Relaxed crystal structures

Mn2SiO4 (Fddd), relaxed in r2SCAN+U:
{"group": "Fddd", "origin": 2, "cell": {"a": 5.891, "b": 11.29, "c": 9.496}, "sites": [["Mn", "16g", 0.125, 0.125, 0.4369], ["Si", "8a", 0.125, 0.125, 0.125], ["O", "32h", 0.9679, 0.0484, 0.2338]]}

Mg2SiO4 (Fddd), relaxed in r2SCAN+U:
{"group": "Fddd", "origin": 2, "cell": {"a": 5.827, "b": 10.771, "c": 9.288}, "sites": [["Mg", "16g", 0.125, 0.125, 0.4319], ["Si", "8a", 0.125, 0.125, 0.125], ["O", "32h", 0.9666, 0.0468, 0.2378]]}

Mn2GeO4 (Fddd), relaxed in r2SCAN+U:
{"group": "Fddd", "origin": 2, "cell": {"a": 6.042, "b": 11.337, "c": 9.794}, "sites": [["Mn", "16g", 0.125, 0.125, 0.4364], ["Ge", "8a", 0.125, 0.125, 0.125], ["O", "32h", 0.9653, 0.0451, 0.2431]]}
